Relaxed structures: KGaF4

In KGaF4, every Ga atom was replaced by Al, Sc or In. Each began in the structure of KGaF4, and the atoms and the lattice relaxed within its symmetry.

KInF4 (I-4m2), held on the lattice of KGaF4, relaxed in PBE:
{"group": "I-4m2", "cell": {"a": 7.505, "c": 3.694}, "sites": [["F", "8i", 0, 0.2275, 0.7838], ["In", "2b", 0, 0, 0.5], ["K", "2c", 0, 0.5, 0.25]]}
